Relaxed structures from a DFT study of these cases:
- an O vacancy near the interface of amorphous Al2O3 on amorphous InGaZn4O7
- an O vacancy with added 2 H near the interface of amorphous Al2O3 on amorphous InGaZn4O7

They can include metastable forms and reference structures, such as a clean host or a free molecule. Learned potentials proposed many of the starting structures, and made any amorphous part.

A periodic cell (Al52Ga11H2In11O154Zn44, charge +1, net moment 1 μB), relaxed in r2SCAN:
274
Lattice="11 0 0 0 11 0 0 0 25.5228" pbc="T T T"
Al 3.595 1.337 0.025
Zn 3.533 4.4 0.043
O 5.528 3.96 0.128
Zn 0.533 1.341 0.209
Al 10.622 4.588 0.326
O 8.511 7.622 0.3
Zn 2.235 6.957 0.358
Zn 10.507 7.902 0.429
Zn 5.08 8.623 0.406
Ga 6.631 0.467 0.501
In 7.3 5.665 0.496
O 6.982 9.685 0.608
O 3.197 8.829 0.765
Zn 8.583 2.324 1.384
O 2.942 5.596 1.441
O 5.999 7.13 1.474
O 3.922 1.867 1.681
O 10.398 1.617 1.824
O 7.681 4.06 1.98
O 6.838 1.413 2.08
O 10.748 4.53 2.135
O 0.85 7.632 2.086
In 7.73 8.392 2.168
In 5.602 3.175 2.292
Zn 4.399 6.493 2.429
Zn 1.304 5.729 2.603
Zn 2.385 8.917 2.594
Zn 10.76 10.986 2.826
O 9.501 9.498 2.864
Ga 3.026 0.94 3.047
O 1.669 10.657 3.031
Zn 0.35 2.806 3.158
O 4.753 4.811 3.335
O 8.796 6.833 3.4
Zn 10.556 7.937 3.539
In 8.945 4.657 3.561
O 3.726 7.895 3.639
Zn 6.313 0.562 3.742
O 6.923 9.572 3.652
O 4.412 10.919 3.712
O 2.144 2.429 3.784
Zn 5.155 9.036 4.4
O 5.312 2.414 4.473
O 1.878 5.485 4.473
Ga 8.665 10.106 4.536
O 10.244 3.384 4.725
O 10.334 0.168 4.824
In 3.351 3.838 4.758
Zn 5.665 5.706 4.81
O 7.447 4.846 5.024
O 0.79 8.298 4.996
Zn 2.536 7.312 5.132
O 7.695 0.566 5.214
Ga 8.165 6.956 5.232
O 6.354 7.358 5.418
Zn 1.025 10.297 5.387
Zn 4.402 0.775 5.554
O 8.877 8.677 5.696
Zn 9.5 1.636 5.882
In 0.367 4.881 5.853
O 9.684 6.144 5.983
O 2.586 0.375 6.091
In 6.503 3.266 6.158
O 4.684 4.63 6.154
O 5.055 9.873 6.199
O 1.89 3.621 6.673
O 3.423 7.775 6.79
Zn 6.652 10.949 6.793
In 10.695 8.004 6.87
Zn 1.585 1.696 6.958
H 7.876 9.091 6.965
O 5.514 1.533 7.126
Zn 5.499 8.135 7.097
O 8.238 2.444 7.169
Zn 3.131 9.727 7.265
H 9.099 5.262 7.391
O 1.014 9.639 7.389
O 0.889 6.213 7.518
O 10.791 1.551 7.577
O 7.333 9.378 7.753
Zn 4.771 5.163 8.005
O 6.374 4.125 8.304
O 9.09 4.979 8.343
Zn 2.587 6.912 8.26
Zn 9.785 2.981 8.458
Ga 2.046 3.897 8.53
O 5.662 6.847 8.532
Zn 4.269 1.233 8.567
Zn 0.197 10.904 8.606
Zn 7.014 2.36 8.755
O 2.639 2.186 8.939
Zn 7.301 5.674 9.003
In 8.919 8.422 9.031
O 4.054 10.334 8.96
Zn 10.695 5.851 9.05
O 3.217 5.144 9.18
O 0.447 4.011 9.463
O 9.643 10.299 9.718
O 5.727 1.511 9.978
O 2.471 7.72 9.958
O 8.658 2.265 10.062
O 1.277 0.029 10.27
O 7.687 7.16 10.297
Zn 5.655 7.46 10.367
O 10.57 7.079 10.507
Zn 5.544 10.554 10.521
In 2.89 9.649 10.63
Ga 8.674 0.5 10.759
In 2.221 1.765 11.009
Zn 3.551 5.198 11.204
Ga 1.23 7.307 11.225
O 4.823 8.909 11.318
O 7.265 10.531 11.333
Ga 5.418 2.564 11.435
Ga 8.392 3.507 11.436
O 6.638 3.971 11.375
Zn 0.463 4.408 11.429
Zn 10.873 10.088 11.429
O 3.742 3.276 11.628
O 9.572 4.854 11.708
O 3.664 0.365 11.752
Zn 8.97 7.048 11.777
O 5.037 6.234 11.892
O 1.777 5.755 12.117
O 1.275 8.92 12.096
O 9.849 0.543 12.161
O 0.791 2.682 12.226
O 9.433 8.758 12.654
Zn 6.468 5.365 12.816
O 8.433 2.555 13.035
Zn 4.763 7.867 13.011
Zn 7.799 9.715 13.019
O 5.653 1.648 13.149
Ga 10.239 2.016 13.215
Al 4.16 0.534 13.423
O 8.063 6.283 13.552
Zn 9.729 5.326 13.721
Zn 0.03 8.641 13.707
O 3.031 7.536 13.885
Zn 4.292 3.285 14.034
Al 2.026 6.072 14.061
O 6.404 8.372 14.081
Ga 7.047 2.4 14.229
Zn 1.608 2.679 14.187
O 0.219 6.695 14.186
O 3.204 1.642 14.277
O 6.187 4.101 14.335
O 2.718 4.421 14.263
O 4.25 9.98 14.327
O 10.493 3.741 14.372
O 0.223 1.257 14.497
O 7.211 10.711 14.608
O 1.255 9.637 14.876
Al 7.61 7.34 14.952
Al 2.874 8.924 14.954
Al 5.814 9.778 15.251
Al 0.363 10.988 15.616
O 7.777 1.898 15.838
O 9.105 7.801 15.823
Al 8.121 0.191 16.023
O 4.321 5.699 16
O 1.783 6.022 15.972
Al 0.139 6.741 16.031
O 9.696 10.41 15.968
O 4.586 3.242 16.138
Al 10.736 3.772 16.106
Al 5.88 4.801 16.058
Al 2.948 4.432 16.153
O 6.803 6.399 16.176
O 1.47 3.249 16.263
O 5.322 0.162 16.554
O 10.09 5.416 16.565
O 3.197 8.412 16.598
O 6.421 8.92 16.685
O 7.368 4.178 16.99
Al 9.723 8.958 16.991
O 0.858 0.529 17.133
Al 4.821 1.787 17.107
O 0.33 8.203 17.073
O 9.827 2.878 17.253
Al 3.497 6.498 17.404
Al 8.552 5.365 17.538
Al 1.591 1.998 17.55
Al 7.93 2.558 17.569
O 7.72 0.018 17.758
Al 6.41 7.462 17.772
Al 1.921 8.653 17.833
O 3.264 1.527 17.927
O 3.043 4.73 17.924
Al 6.066 10.253 17.986
O 6.14 2.342 18.215
O 5.022 6.537 18.408
O 7.775 6.608 18.539
O 2.407 7.193 18.625
O 9.452 9.426 18.68
O 2.216 10.029 18.849
O 1.071 2.944 18.938
O 5.93 8.811 19.049
O 8.761 1.908 19.117
Al 10.179 3.071 19.113
O 9.154 4.578 19.093
O 5.071 0.131 19.336
Al 8.919 0.142 19.262
Al 3.311 0.349 19.257
Al 2.482 4.192 19.482
Al 5.707 3.094 19.732
O 3.902 3.092 20.08
O 6.429 4.69 20.051
O 1.099 5.292 20.066
Al 8.156 5.623 20.143
Al 5.166 5.93 20.062
O 0.7 8.406 20.146
Al 9.974 8.507 20.079
O 10.651 0.242 20.269
Al 1.984 6.96 20.328
Al 1.166 10.138 20.422
O 9.294 7 20.467
Al 4.995 8.648 20.549
O 3.541 5.574 20.616
O 7.732 10.789 20.575
O 2.422 0.429 20.797
Al 6.083 0.337 20.882
O 10.494 3.016 20.955
O 3.27 8.338 20.968
O 5.856 2.059 21.154
O 5.83 7.167 21.163
Al 0.543 4.348 21.418
Al 10.717 1.413 21.681
O 9.497 9.175 21.671
O 5.273 9.964 21.666
Al 4.176 2.605 21.822
O 2.16 3.742 22.032
O 8.358 5.519 22.005
O 1.796 6.634 22.132
Al 9.004 7.267 22.199
Al 8.367 10.451 22.256
O 0.928 10.055 22.365
O 9.217 1.085 22.546
Al 3.249 5.333 22.488
Al 2.318 0.307 22.595
Al 2.933 8.067 22.74
O 3.928 1.133 22.785
O 4.653 4.062 22.759
O 1.038 1.609 22.947
O 6.805 0.303 22.995
O 10.769 4.795 22.963
Al 5.928 7.229 23.042
O 7.617 7.888 23.046
O 4.172 6.828 23.131
Al 8.94 4.54 23.306
O 10.405 7.473 23.29
O 7.519 3.347 23.358
Al 10.586 9.293 23.377
Al 5.041 10.541 23.394
Al 7.872 1.635 23.545
O 3.234 9.829 23.488
Al 0.795 6.344 23.659
Al 1.621 3.262 23.777
Al 5.983 4.168 23.9
O 8.921 9.894 23.935
O 2.254 5.087 24.077
O 6.457 5.838 24.082
O 5.735 8.838 24.109
O 1.909 7.854 24.224
Al 7.68 8.819 24.605
O 3.019 2.744 24.75
Al 2.095 9.559 25.006
O 5.028 0.389 25.088
O 0.38 3.175 25.118
O 9.017 4.721 25.086
O 0.27 9.524 25.085
O 7.993 1.453 25.267
O 0.313 6.143 25.429
O 2.146 0.317 25.48

A periodic cell (Al52Ga11H2In11O154Zn44, charge +1, net moment 1 μB), relaxed in r2SCAN:
274
Lattice="11 0 0 0 11 0 0 0 25.5228" pbc="T T T"
Al 3.587 1.346 0.032
Zn 3.524 4.413 0.044
O 5.525 3.975 0.141
Zn 0.526 1.348 0.212
Al 10.614 4.596 0.339
O 8.495 7.652 0.286
Zn 2.199 6.969 0.382
Zn 10.485 7.905 0.424
Zn 5.043 8.631 0.388
Ga 6.62 0.5 0.518
In 7.316 5.708 0.521
O 6.975 9.722 0.595
O 3.167 8.837 0.787
Zn 8.579 2.357 1.399
O 5.975 7.169 1.448
O 2.926 5.596 1.451
O 3.93 1.879 1.684
O 10.388 1.619 1.828
O 7.694 4.09 2.019
O 6.843 1.43 2.109
O 0.816 7.614 2.082
O 10.731 4.544 2.152
In 7.703 8.47 2.152
In 5.614 3.2 2.278
Zn 4.397 6.507 2.401
Zn 1.297 5.726 2.627
Zn 2.333 8.905 2.628
Zn 10.74 10.969 2.804
O 9.511 9.48 2.91
O 1.669 10.685 3.041
Ga 3.042 0.956 3.052
Zn 0.33 2.807 3.159
O 4.771 4.836 3.333
O 8.605 6.881 3.288
Zn 10.503 7.842 3.546
In 8.958 4.739 3.61
O 3.745 7.905 3.623
O 6.945 9.648 3.679
Zn 6.338 0.606 3.809
O 2.132 2.436 3.783
O 4.416 10.952 3.755
O 5.317 2.433 4.448
Zn 5.176 9.04 4.397
O 1.868 5.484 4.495
Ga 8.682 10.104 4.595
O 10.228 3.37 4.734
In 3.322 3.87 4.72
O 10.34 0.187 4.817
Zn 5.646 5.779 4.801
O 0.909 8.391 4.85
O 7.463 4.968 5.106
Zn 2.581 7.298 5.114
Ga 8.126 6.999 5.186
Zn 1.085 10.354 5.266
O 7.73 0.548 5.357
O 9.93 6.287 5.383
O 6.319 7.433 5.418
Zn 4.407 0.722 5.615
O 8.881 8.671 5.76
Zn 9.561 1.678 5.854
In 0.339 4.847 5.902
O 2.564 0.37 6.133
In 6.353 3.311 6.108
O 4.624 4.697 6.125
O 5.062 9.86 6.193
In 10.749 8.001 6.634
O 1.881 3.631 6.709
O 3.398 7.758 6.812
Zn 6.695 10.822 6.857
Zn 1.585 1.697 7.032
O 8.23 2.679 6.994
O 5.562 1.525 7.129
Zn 5.489 8.188 7.157
H 8.544 3.584 7.259
O 0.911 9.59 7.337
Zn 3.045 9.689 7.27
O 0.76 6.28 7.508
O 10.748 1.572 7.609
Zn 4.797 5.237 7.98
H 9.42 7.685 8.092
O 6.339 4.094 8.233
Zn 2.484 6.918 8.258
O 9.14 4.716 8.416
O 6.808 9.664 8.389
O 5.81 6.822 8.484
Zn 4.299 1.205 8.568
Ga 2.144 3.9 8.553
Zn 0.195 10.865 8.572
Zn 6.974 2.376 8.762
Zn 10.067 2.972 8.766
O 2.66 2.161 8.911
Zn 7.462 5.585 8.879
O 3.943 10.331 8.906
Zn 10.553 5.82 9.033
O 3.26 5.196 9.166
In 8.399 8.68 9.227
O 0.597 4.025 9.556
O 9.652 10.276 9.658
O 2.494 7.749 9.94
O 5.763 1.399 9.971
O 8.629 2.211 10.025
Zn 5.767 10.275 10.04
O 1.261 0.009 10.223
O 7.68 7.04 10.339
Zn 5.637 7.321 10.353
O 10.598 7.045 10.481
In 2.944 9.668 10.662
Ga 8.684 0.467 10.757
In 2.175 1.749 10.988
Zn 3.56 5.146 11.222
Ga 1.25 7.303 11.185
O 4.888 8.887 11.228
O 7.36 10.324 11.218
Ga 5.399 2.449 11.421
Ga 8.371 3.485 11.406
O 6.606 3.892 11.364
Zn 10.893 10.051 11.401
Zn 0.486 4.438 11.498
O 3.739 3.222 11.573
O 9.573 4.807 11.722
O 3.536 0.364 11.818
Zn 9.035 7.003 11.756
O 5.032 6.198 11.907
O 9.896 0.54 12.109
O 1.813 5.768 12.118
O 1.293 8.901 12.088
O 0.795 2.684 12.246
O 9.455 8.731 12.633
Zn 6.48 5.319 12.796
O 8.422 2.493 12.992
Zn 4.777 7.889 12.959
Zn 7.782 9.648 12.998
O 5.646 1.595 13.145
Ga 10.24 2.004 13.209
Al 4.137 0.516 13.438
O 8.061 6.257 13.545
Zn 9.716 5.302 13.738
Zn 0.053 8.617 13.689
O 3.061 7.526 13.877
Zn 4.31 3.266 14.057
Al 2.05 6.066 14.05
O 6.416 8.357 14.067
Ga 7.051 2.362 14.209
Zn 1.63 2.635 14.191
O 0.228 6.667 14.179
O 6.196 4.068 14.329
O 2.728 4.403 14.254
O 4.261 9.956 14.324
O 3.241 1.63 14.358
O 10.456 3.703 14.377
O 0.233 1.222 14.474
O 7.232 10.691 14.588
Al 7.615 7.316 14.942
O 1.267 9.611 14.876
Al 2.89 8.902 14.954
Al 5.829 9.767 15.239
Al 0.373 10.965 15.608
O 7.783 1.883 15.825
O 9.108 7.783 15.816
Al 8.132 0.175 16.011
O 4.327 5.691 15.997
O 1.799 6.019 15.963
Al 0.149 6.726 16.023
O 9.705 10.393 15.965
Al 10.733 3.753 16.103
Al 2.951 4.429 16.149
Al 5.885 4.785 16.057
O 4.601 3.247 16.154
O 6.805 6.385 16.171
O 1.469 3.243 16.253
O 5.333 0.155 16.544
O 10.1 5.401 16.561
O 3.204 8.399 16.603
O 6.428 8.91 16.678
O 7.378 4.165 16.989
Al 9.726 8.94 16.987
O 0.866 0.523 17.119
Al 4.824 1.777 17.102
O 0.333 8.185 17.073
O 9.828 2.863 17.255
Al 3.502 6.494 17.401
Al 1.595 1.992 17.543
Al 8.56 5.352 17.538
Al 7.931 2.54 17.563
O 7.726 0.014 17.75
Al 6.415 7.451 17.766
Al 1.922 8.644 17.833
O 3.268 1.522 17.925
O 3.039 4.727 17.92
Al 6.072 10.245 17.977
O 6.143 2.33 18.215
O 5.026 6.529 18.407
O 7.782 6.6 18.533
O 2.413 7.188 18.629
O 9.456 9.42 18.676
O 2.213 10.025 18.847
O 1.074 2.939 18.931
O 5.933 8.805 19.045
O 8.76 1.903 19.119
Al 10.181 3.064 19.113
O 9.163 4.575 19.097
O 5.071 0.122 19.328
Al 8.921 0.137 19.259
Al 3.311 0.343 19.254
Al 2.48 4.189 19.477
Al 5.708 3.094 19.727
O 3.903 3.097 20.081
O 6.432 4.689 20.051
O 1.102 5.288 20.069
Al 8.159 5.621 20.142
Al 5.167 5.929 20.064
O 0.702 8.403 20.149
Al 9.976 8.507 20.079
O 10.651 0.24 20.27
Al 1.99 6.957 20.331
Al 1.167 10.135 20.424
O 9.29 7.003 20.468
Al 4.997 8.651 20.549
O 3.542 5.577 20.621
O 7.731 10.789 20.572
O 2.424 0.426 20.796
Al 6.08 0.338 20.87
O 10.501 3.013 20.953
O 3.271 8.342 20.974
O 5.855 2.058 21.151
O 5.828 7.168 21.165
Al 0.544 4.346 21.422
Al 10.715 1.412 21.683
O 9.497 9.18 21.67
O 5.273 9.971 21.666
Al 4.181 2.613 21.825
O 2.163 3.744 22.039
O 8.355 5.526 22.01
O 1.796 6.636 22.136
Al 8.998 7.275 22.199
Al 8.364 10.457 22.254
O 0.927 10.059 22.367
O 9.213 1.093 22.547
Al 3.25 5.336 22.494
Al 2.317 0.312 22.595
Al 2.933 8.071 22.747
O 3.926 1.14 22.786
O 4.658 4.067 22.771
O 6.805 0.308 23.004
O 1.035 1.612 22.952
O 10.767 4.793 22.967
Al 5.927 7.233 23.045
O 7.609 7.907 23.036
O 4.171 6.832 23.138
Al 8.935 4.551 23.316
O 10.4 7.477 23.289
O 7.518 3.355 23.365
Al 10.583 9.297 23.377
Al 5.04 10.556 23.394
O 3.231 9.836 23.496
Al 7.87 1.642 23.553
Al 0.793 6.348 23.661
Al 1.615 3.269 23.782
Al 5.988 4.183 23.915
O 8.921 9.905 23.932
O 2.25 5.092 24.081
O 6.465 5.852 24.096
O 5.729 8.849 24.11
O 1.906 7.857 24.23
Al 7.668 8.84 24.596
O 3.011 2.752 24.757
Al 2.085 9.565 25.014
O 5.023 0.405 25.093
O 0.376 3.184 25.13
O 9.009 4.731 25.1
O 0.262 9.528 25.088
O 7.983 1.481 25.281
O 0.301 6.146 25.427
O 2.139 0.324 25.491

A periodic cell (Al52Ga11H2In11O154Zn44, charge +3, net moment 1 μB), relaxed in r2SCAN:
274
Lattice="11 0 0 0 11 0 0 0 25.5228" pbc="T T T"
O 2.17 0.29 0.031
Al 3.611 1.32 0.04
Zn 3.566 4.39 0.011
O 5.562 3.947 0.128
Zn 0.546 1.313 0.159
Al 10.637 4.572 0.307
Zn 2.277 6.928 0.324
O 8.531 7.615 0.299
Zn 10.525 7.885 0.327
Zn 5.108 8.62 0.394
Ga 6.652 0.458 0.495
In 7.324 5.659 0.463
O 6.997 9.676 0.618
O 3.233 8.81 0.76
Zn 8.622 2.307 1.362
O 2.985 5.577 1.429
O 6.052 7.114 1.476
O 3.968 1.845 1.7
O 10.435 1.607 1.823
O 7.723 4.046 1.972
O 0.918 7.611 2.033
O 6.879 1.393 2.092
O 10.77 4.519 2.126
In 7.767 8.396 2.16
In 5.649 3.154 2.259
Zn 4.447 6.468 2.393
Zn 1.342 5.711 2.561
Zn 2.431 8.894 2.576
Zn 10.79 10.977 2.805
O 9.541 9.487 2.894
Ga 3.086 0.917 3.059
Zn 0.393 2.795 3.14
O 1.714 10.635 3.098
O 4.808 4.784 3.315
O 8.848 6.839 3.43
Zn 10.615 7.914 3.431
In 8.982 4.659 3.534
O 3.807 7.878 3.616
O 7 9.539 3.7
Zn 6.383 0.543 3.764
O 2.179 2.395 3.808
O 4.468 10.902 3.755
O 1.902 5.461 4.447
Zn 5.214 9.02 4.404
O 5.359 2.389 4.5
Ga 8.735 10.075 4.584
O 10.274 3.389 4.702
In 3.396 3.825 4.725
O 10.381 0.162 4.821
Zn 5.729 5.681 4.778
O 0.903 8.319 4.855
O 7.514 4.838 5.032
Zn 2.616 7.268 5.069
O 7.746 0.52 5.272
Ga 8.207 6.952 5.252
Zn 1.136 10.328 5.252
O 6.401 7.329 5.432
Zn 4.476 0.739 5.591
In 0.395 4.855 5.837
O 8.947 8.67 5.827
Zn 9.536 1.618 5.89
O 9.735 6.179 6.019
O 2.643 0.333 6.129
O 4.709 4.632 6.121
In 6.535 3.251 6.153
O 5.144 9.816 6.237
O 1.92 3.627 6.663
In 10.85 7.989 6.663
O 3.411 7.768 6.764
Zn 6.724 10.86 6.837
Zn 1.631 1.696 6.924
Zn 5.475 8.054 7.076
O 5.589 1.475 7.166
O 8.285 2.469 7.17
H 8.06 9.02 7.165
Zn 3.15 9.698 7.274
H 9.035 5.27 7.39
O 0.959 9.598 7.359
O 10.836 1.577 7.549
O 0.876 6.26 7.498
O 7.46 9.326 7.905
Zn 4.737 5.1 7.987
Zn 2.598 6.897 8.246
O 6.344 4.08 8.284
O 9.023 5.035 8.349
Zn 9.8 2.999 8.441
Ga 2.038 3.876 8.527
O 5.611 6.809 8.534
Zn 4.294 1.215 8.576
Zn 0.243 10.927 8.555
Zn 7.013 2.326 8.728
O 2.662 2.179 8.925
Zn 7.236 5.644 9.012
Zn 10.654 5.869 9.001
O 4.028 10.32 8.96
O 3.19 5.144 9.164
O 0.408 4.039 9.407
In 8.44 8.78 9.731
O 9.699 10.411 9.672
O 2.417 7.724 9.927
O 5.779 1.472 10.021
O 8.658 2.321 10.064
O 1.289 0.056 10.251
O 10.405 7.272 10.274
O 7.545 7.047 10.412
Zn 5.47 7.36 10.373
Zn 5.501 10.55 10.545
In 2.867 9.63 10.638
Ga 8.68 0.583 10.736
In 2.246 1.769 11.011
Ga 1.072 7.348 11.102
O 7.387 10.267 11.05
Zn 3.439 5.2 11.219
O 6.607 4.023 11.336
O 4.804 8.895 11.318
Ga 5.411 2.594 11.426
Ga 8.362 3.582 11.425
Zn 0.434 4.375 11.399
Zn 10.917 10.226 11.447
O 3.721 3.279 11.577
O 3.682 0.343 11.727
O 9.568 4.92 11.685
Zn 8.956 6.896 11.813
O 4.929 6.21 11.923
O 1.646 5.805 12.029
O 1.198 8.921 12.037
O 9.715 0.502 12.228
O 0.723 2.645 12.159
O 9.366 8.693 12.536
Zn 6.399 5.383 12.823
O 8.409 2.609 13.002
Zn 4.718 7.861 13.036
Zn 7.792 9.676 13.017
O 5.681 1.615 13.092
Ga 10.197 2.026 13.223
Al 4.17 0.531 13.403
O 8.017 6.239 13.581
Zn 10.963 8.631 13.652
Zn 9.678 5.299 13.799
O 2.964 7.54 13.847
Al 1.948 6.086 14.023
Zn 4.264 3.314 14.053
O 0.145 6.702 14.143
O 6.38 8.36 14.058
O 3.203 1.67 14.196
Ga 7.024 2.413 14.211
Zn 1.583 2.671 14.169
O 2.667 4.436 14.193
O 6.142 4.095 14.314
O 4.221 9.974 14.31
O 0.239 1.213 14.421
O 10.482 3.706 14.359
O 7.188 10.698 14.553
O 1.202 9.61 14.825
Al 2.828 8.915 14.936
Al 7.573 7.332 14.965
Al 5.788 9.773 15.24
Al 0.337 10.97 15.579
O 7.768 1.889 15.797
O 9.096 7.794 15.795
O 1.7 5.996 15.91
O 9.667 10.399 15.927
Al 8.092 0.178 15.99
O 4.277 5.702 15.969
Al 0.074 6.755 16
O 4.567 3.244 16.125
Al 10.728 3.768 16.103
Al 2.884 4.468 16.121
Al 5.842 4.794 16.062
O 1.459 3.233 16.228
O 6.755 6.395 16.172
O 5.324 0.16 16.524
O 10.045 5.403 16.517
O 3.167 8.401 16.574
O 6.443 8.918 16.659
O 7.352 4.164 16.966
Al 9.701 8.961 16.978
O 0.847 0.519 17.084
Al 4.813 1.787 17.095
O 0.306 8.198 17.058
O 9.813 2.866 17.235
Al 3.514 6.497 17.413
Al 1.583 1.981 17.524
Al 8.539 5.336 17.536
Al 7.92 2.538 17.55
O 7.715 0.03 17.733
Al 6.413 7.457 17.767
Al 1.898 8.642 17.824
O 3.256 1.514 17.902
O 3.01 4.742 17.891
Al 6.068 10.252 17.969
O 6.133 2.336 18.197
O 5.033 6.512 18.397
O 7.781 6.6 18.52
O 2.412 7.191 18.616
O 9.437 9.425 18.666
O 2.205 10.027 18.826
O 1.064 2.937 18.905
O 5.918 8.803 19.023
O 8.754 1.905 19.108
Al 10.175 3.058 19.105
O 9.16 4.569 19.083
Al 3.308 0.34 19.235
O 5.069 0.124 19.311
Al 8.919 0.141 19.253
Al 2.478 4.183 19.451
Al 5.71 3.091 19.719
O 6.44 4.684 20.046
O 3.902 3.096 20.054
O 1.111 5.277 20.063
Al 8.164 5.616 20.136
Al 5.177 5.924 20.062
O 0.698 8.397 20.121
Al 9.971 8.505 20.064
O 10.652 0.232 20.255
Al 1.99 6.952 20.319
Al 1.169 10.129 20.403
O 9.289 7 20.458
Al 4.995 8.648 20.537
O 3.55 5.574 20.609
O 7.73 10.781 20.563
O 2.426 0.428 20.777
Al 6.08 0.335 20.857
O 10.509 2.999 20.947
O 3.27 8.34 20.959
O 5.847 2.052 21.139
O 5.838 7.171 21.153
Al 0.562 4.325 21.411
Al 10.727 1.396 21.673
O 9.506 9.169 21.666
O 5.277 9.966 21.655
Al 4.163 2.604 21.804
O 2.181 3.717 22.032
O 8.375 5.508 21.999
O 1.805 6.627 22.126
Al 9.016 7.257 22.193
Al 8.367 10.443 22.244
O 0.945 10.041 22.34
O 9.228 1.071 22.538
Al 3.266 5.33 22.477
Al 2.333 0.294 22.571
Al 2.938 8.067 22.73
O 3.931 1.132 22.779
O 4.661 4.052 22.756
O 6.814 0.297 22.998
O 1.047 1.585 22.957
O 10.791 4.78 22.958
Al 5.936 7.226 23.03
O 7.63 7.87 23.046
O 4.179 6.831 23.125
Al 8.962 4.521 23.289
O 10.414 7.469 23.298
Al 10.595 9.298 23.348
O 7.537 3.335 23.352
Al 5.052 10.55 23.382
Al 7.886 1.623 23.537
O 3.242 9.831 23.491
Al 0.808 6.329 23.643
Al 1.638 3.244 23.772
Al 6.002 4.154 23.88
O 8.93 9.888 23.929
O 2.275 5.074 24.072
O 6.455 5.829 24.075
O 5.756 8.839 24.104
O 1.918 7.849 24.221
Al 7.688 8.815 24.591
O 3.02 2.723 24.772
Al 2.117 9.55 25.006
O 5.047 0.386 25.092
O 0.386 3.154 25.11
O 9.031 4.712 25.076
O 0.286 9.539 25.063
O 8.012 1.445 25.265
O 0.335 6.121 25.418
